Relaxed structures: amorphous In43Ga40Sn17 oxide

A learned potential made each cell by melting and quenching, and DFT then relaxed it at 0 K.

A cell of the glass, with its volume free (Ga16In16O60Sn6), relaxed in r2SCAN+rVV10:
98
Lattice="10.5929 0 0 0 10.5929 0 0 0 10.5929" pbc="T T T"
O 0.785 10.174 0.18
In 1.491 6.461 0.254
Ga 9.305 4.4 0.387
Ga 7.018 6.96 0.403
O 8.635 0.106 0.483
Ga 3.751 1.43 0.883
Ga 1.495 3.526 1.025
In 6.679 9.95 1.017
O 10.192 2.933 1.108
In 4.646 4.782 1.122
O 3.237 7.829 1.18
O 8.4 5.705 1.333
O 0.209 7.89 1.316
O 8.106 8.33 1.346
O 5.661 1.097 1.476
In 9.741 1.111 1.918
O 0.937 5.031 1.977
O 5.897 6.522 1.984
In 1.833 9.226 1.996
O 3.11 2.995 2.114
O 3.12 0.316 2.344
O 6.206 3.835 2.298
Ga 6.429 2.107 2.807
Ga 7.241 5.286 2.779
O 3.669 5.523 2.828
In 9.358 7.561 2.841
Ga 4.279 7.327 2.889
O 5.507 9.183 3.006
O 0.488 10.514 2.968
O 8.108 1.488 3.229
Ga 0.067 4.551 3.525
Ga 4.441 0.019 3.607
O 0.07 2.469 3.722
O 2.621 8.08 3.667
Ga 3.266 3.962 3.772
O 8.787 4.255 3.772
O 7.617 6.599 4.071
O 8.901 9.167 4.113
Ga 1.288 1.082 4.152
O 5.366 1.501 4.189
O 10.332 6.34 4.165
In 6.965 8.568 4.56
O 1.694 4.664 4.689
Sn 8.906 2.384 4.912
O 5.051 7.254 4.878
In 1.513 6.915 4.963
O 2.547 2.178 5.063
O 4.489 4.081 5.163
O 3.413 10.176 5.166
O 7.308 3.378 5.636
In 8.147 5.37 5.666
O 0.878 0.318 5.794
In 9.777 9.695 5.996
In 5.485 2.441 6.07
Ga 1.489 3.37 6.111
Sn 4.307 8.691 6.108
O 6.078 9.627 6.076
O 8.586 0.857 6.196
O 10.223 3.28 6.212
In 4.569 5.733 6.409
O 2.918 7.175 6.504
O 0.402 7.968 6.535
Ga 2.645 0.623 6.605
O 8.3 8.27 6.748
O 6.593 5.718 7.134
O 9.451 5.653 7.195
O 4.404 1.113 7.257
O 1.76 4.459 7.631
O 1.981 1.959 7.797
O 4.533 4.245 7.917
Ga 9.45 7.32 7.879
Ga 1.647 8.046 7.95
O 4.836 8.169 7.959
O 2.184 9.882 8.032
O 6.572 2.434 8.099
In 6.796 8.761 8.134
In 10.243 4.072 8.237
In 8.364 1.191 8.311
O 9.8 10.113 8.517
Sn 6.489 4.385 8.666
Ga 5.217 1.135 8.955
O 10.095 2.105 8.953
Sn 2.985 3.46 8.952
O 6.761 0.045 9.078
Sn 0.941 0.694 9.11
O 2.637 7.174 9.233
O 0.16 7.705 9.175
O 8.317 4.063 9.424
O 8.209 7.658 9.408
In 3.953 8.597 9.906
O 4.06 0.09 10.104
O 4.586 2.639 10.056
O 0.223 4.947 10.053
O 5.952 5.521 10.189
O 2.024 2.1 10.414
O 5.935 8.423 10.435
Sn 9.653 8.983 10.409
O 2.824 4.69 10.582

A cell of the glass, with its volume free (Ga15In17O62Sn7), relaxed in r2SCAN+rVV10:
101
Lattice="10.8507 0 0 0 10.8507 0 0 0 10.8507" pbc="T T T"
O 1.124 2.028 0.118
O 6.476 7.252 0.213
O 9.59 6.705 0.44
In 1.584 0.05 0.534
Ga 7.865 6.183 0.913
O 8.406 9.061 0.91
O 3.732 2.65 1.054
Sn 1.907 3.689 1.066
O 3.242 10.043 1.176
O 6.044 10.235 1.182
Sn 0.475 6.446 1.386
O 0.123 4.434 1.531
O 2.36 5.84 1.548
O 10.665 0.077 1.585
Sn 8.053 2.615 1.74
Ga 9.977 9.229 1.728
O 7.963 4.594 1.994
O 0.762 8.361 1.971
Ga 6.764 8.589 2.005
O 8.178 0.649 2.222
O 4.973 5.245 2.22
O 4.817 8.188 2.174
O 6.15 2.418 2.407
Ga 4.57 3.457 2.593
O 7.622 7.053 2.644
Ga 3.771 9.609 2.853
O 9.601 2.598 3.026
O 2.606 3.398 2.999
In 3.626 6.622 3.085
O 10.218 6.414 3.2
In 6.368 0.514 3.27
In 10 0.642 3.566
In 9.669 4.513 3.583
In 6.493 5.584 3.631
O 9.809 9.261 3.659
O 4.304 0.303 3.769
O 6.799 9.43 3.778
O 2.788 8.448 3.913
Ga 1.004 8.962 3.974
O 1.16 10.814 4.268
O 5.124 3.926 4.434
Ga 9.473 7.597 4.417
Ga 1.969 3.976 4.574
O 2.666 5.696 4.836
O 5.4 6.985 4.85
O 7.875 4.594 4.948
O 0.225 4.286 5.13
O 7.236 1.394 5.196
Ga 3.573 1.012 5.272
O 0.349 7.701 5.291
Ga 6.588 8.627 5.386
O 8.015 7.301 5.466
O 2.338 2.446 5.575
O 9.827 0.975 5.656
Sn 6.317 3.068 5.725
Ga 1.461 6.458 6.043
In 0.9 0.642 6.32
O 4.782 1.906 6.375
Ga 7.802 5.761 6.596
O 5.292 9.054 6.689
O 7.876 9.664 6.719
O 2.945 10.82 6.673
In 4.585 6.994 6.752
Sn 8.307 0.766 6.947
In 10.576 3.854 7.157
O 6.739 4.279 7.249
O 9.504 5.703 7.318
O 2.543 7.436 7.322
O 0.4 9.693 7.278
O 1.536 5.039 7.357
In 2.953 3.141 7.536
O 9.009 2.558 7.741
O 0.94 2.161 7.846
O 6.632 6.899 7.772
O 4.138 5.182 7.896
In 5.013 0.185 7.957
O 6.761 1.346 8.14
Ga 7.407 8.59 8.205
In 2.268 9.366 8.158
O 9.126 8.04 8.839
Ga 10.28 9.486 8.831
O 3.895 1.893 8.867
In 7.438 3.259 9.028
Sn 2.529 5.979 9.012
O 9.274 0.184 9.065
Sn 9.759 6.063 9.345
O 3.805 9.996 9.283
O 10.452 4.157 9.352
O 6.488 9.671 9.366
In 10.403 2.075 9.589
In 5.78 5.924 9.58
O 4.023 7.135 9.755
O 7.918 5.284 9.857
O 0.857 6.645 9.883
O 0.935 9.625 9.885
O 2.701 4.221 10.027
Ga 4.229 3.029 10.211
O 5.797 3.903 10.166
O 8.315 2.092 10.671
In 4.745 8.924 10.805
In 7.712 10.76 10.755

A cell of the glass, with its volume free (Ga16In16O60Sn6), relaxed in r2SCAN+rVV10:
98
Lattice="10.8103 0 0 0 10.8103 0 0 0 10.8103" pbc="T T T"
O 8.954 10.589 0.002
O 8.409 2.712 0.521
Ga 7.998 5.913 0.624
Sn 0.076 10.299 0.552
O 6.264 5.241 0.867
In 10.326 3.329 1.046
O 4.308 10.422 0.978
O 7.515 7.708 1.166
In 6.482 3.032 1.255
O 0.465 1.334 1.369
O 10.445 8.5 1.374
Sn 3.141 8.819 1.418
O 9.482 5.261 1.451
In 0.346 6.526 1.5
Ga 3.134 4.182 1.738
O 4.314 2.717 1.884
O 6.541 0.964 2.093
O 1.304 4.448 2.142
Ga 4.68 0.899 2.286
O 2.161 7.249 2.292
Ga 6.476 7.985 2.644
O 1.861 9.956 2.605
O 4.612 8.127 2.696
O 9.631 10.546 2.69
O 3.952 5.318 3.038
Ga 7.832 0.094 3.084
Ga 10.657 1.214 3.125
O 9.996 2.951 3.191
O 6.921 3.523 3.279
In 0.071 8.85 3.457
O 10.563 6.728 3.673
O 6.941 9.418 3.68
O 4.116 0.367 3.949
In 5.795 5.062 3.887
O 6.984 6.736 3.93
Sn 3.288 7.063 3.966
In 0.331 4.725 4.072
Ga 8.41 3.129 4.274
Ga 2.455 10.406 4.411
O 0.947 0.789 4.522
O 8.401 1.209 4.455
O 1.938 8.563 4.782
O 9.11 4.794 4.897
O 9.541 8.942 5.047
In 8.796 6.862 5.111
O 3.065 2.841 5.268
O 2.182 5.804 5.271
O 4.446 7.653 5.481
In 6.023 8.917 5.554
O 0.377 3.507 5.726
In 4.539 1.381 5.848
Ga 1.466 2.04 5.806
O 5.016 4.803 5.771
O 6.185 0.108 6.058
Ga 3.231 4.473 6.144
O 2.838 0.215 6.24
Ga 7.815 0.969 6.225
O 7.811 2.866 6.199
In 1.5 7.466 6.555
O 7.606 8.112 6.678
O 10.242 7.122 6.871
In 9.524 4.014 6.99
O 7.877 5.504 7.098
Sn 9.608 9.145 7.067
In 6.341 4.135 7.22
O 8.928 0.145 7.383
O 1.008 1.619 7.507
O 5.303 2.382 7.482
O 0.836 9.295 7.477
O 2.828 4.019 7.891
O 0.076 5.045 8.147
Ga 7.514 6.931 8.222
Sn 2.044 10.803 8.162
O 2.442 6.73 8.269
O 9.201 2.585 8.6
O 3.584 9.512 8.576
O 5.424 4.899 8.947
O 9.143 8.248 8.891
Ga 0.092 2.055 9.038
Ga 10.129 6.56 8.954
O 3.239 1.28 9.233
In 4.273 3.111 9.252
Sn 1.746 4.955 9.298
O 6.726 10.472 9.3
O 6.294 7.54 9.434
Ga 2.819 8.073 9.444
O 0.52 0.324 9.578
O 8.503 5.924 9.659
In 4.817 0.084 9.788
In 7.917 1.365 9.777
O 0.8 3.342 10.168
O 5.849 2.083 10.27
Ga 5.26 6.161 10.286
O 0.712 6.45 10.252
In 7.73 8.988 10.329
O 3.296 4.585 10.687
O 1.854 9.139 10.699
O 3.942 7.427 10.782

A cell of the glass, with its volume free (Ga16In16O60Sn6), relaxed in r2SCAN+rVV10:
98
Lattice="10.6543 0 0 0 10.6543 0 0 0 10.6543" pbc="T T T"
O 2.876 4.403 0.273
O 5.495 8.81 0.25
O 8.629 0.8 0.435
O 5.9 0.919 0.514
Ga 2.717 2.482 0.523
In 9.425 7.924 0.456
Sn 1.873 6.256 0.692
O 3.704 6.978 0.676
O 0.95 2.108 0.797
O 2.441 9.636 0.895
Sn 4.279 10.376 0.917
In 4.885 5.249 1.026
O 6.89 6.152 0.963
O 9.231 3.387 1.173
O 7.815 9.126 1.415
Ga 8.549 5.153 1.47
O 3.58 1.432 1.709
O 0.808 5.013 1.826
O 10.411 9.474 1.757
In 6.695 2.585 1.936
O 9.376 6.656 2.172
In 6.191 8.006 2.195
O 4.878 3.625 2.268
Ga 1.45 9.146 2.332
Sn 8.892 10.646 2.301
Sn 0.158 3.137 2.396
O 1.684 7.312 2.587
O 4.836 9.594 2.734
O 7.572 4.295 2.872
O 5.107 6.349 3.112
O 7.302 1.053 3.192
Ga 0.207 6.282 3.228
O 10.049 1.412 3.336
Ga 3.504 3.054 3.336
O 1.76 2.402 3.356
Ga 6.707 5.541 3.906
O 7.285 7.4 3.873
O 1.943 10.107 3.881
O 10.422 4.467 4.035
O 2.885 4.66 4.174
O 8.788 9.861 4.23
In 4.205 10.513 4.446
Ga 0.875 1.035 4.49
O 4.316 1.912 4.514
O 10.544 7.522 4.64
Ga 8.762 8.018 4.715
In 4.093 6.196 4.976
Sn 7.752 0.647 5.178
O 5.473 4.499 5.176
Ga 9.172 4.124 5.393
O 7.923 5.435 5.381
In 1.503 8.715 5.582
O 8.083 2.625 5.725
In 1.504 4.394 5.672
O 5.923 0.08 5.832
O 0.914 2.396 5.813
O 2.269 6.664 5.983
O 3.598 9.303 6.064
O 0.525 10.529 6.072
In 4.579 2.886 6.327
O 5.571 6.79 6.404
O 8.388 8.449 6.479
Ga 6.535 5.131 6.644
O 10.363 4.822 6.675
O 8.508 0.554 7.086
O 3.534 1.208 7.084
O 3.119 4.187 7.141
Ga 6.936 7.718 7.294
In 1.467 1.371 7.5
Ga 7.683 2.178 7.645
O 6.216 3.482 7.623
Sn 4.69 10.262 7.59
O 0.835 8.36 7.672
In 9.743 9.603 7.665
Ga 2.034 6.926 7.813
O 7.644 6.068 7.902
O 5.931 8.833 8.378
O 6.307 0.997 8.542
In 10.188 4.745 8.697
O 3.24 7.982 8.674
O 0.996 3.033 8.836
O 8.797 3.07 8.828
Ga 2.667 4.045 8.944
O 0.419 0.228 8.967
O 1.542 5.621 9.018
O 8.695 8.883 9.365
O 3.742 10.435 9.435
O 3.685 2.512 9.539
O 5.14 5.805 9.467
In 7.13 5.18 9.645
In 1.811 9.347 9.575
Ga 5.481 2.153 9.749
Ga 4.694 7.577 9.712
In 10.062 1.901 10.099
In 7.172 10.089 10.124
O 9.155 5.7 10.25
O 0.769 7.686 10.496
O 6.365 3.512 10.65
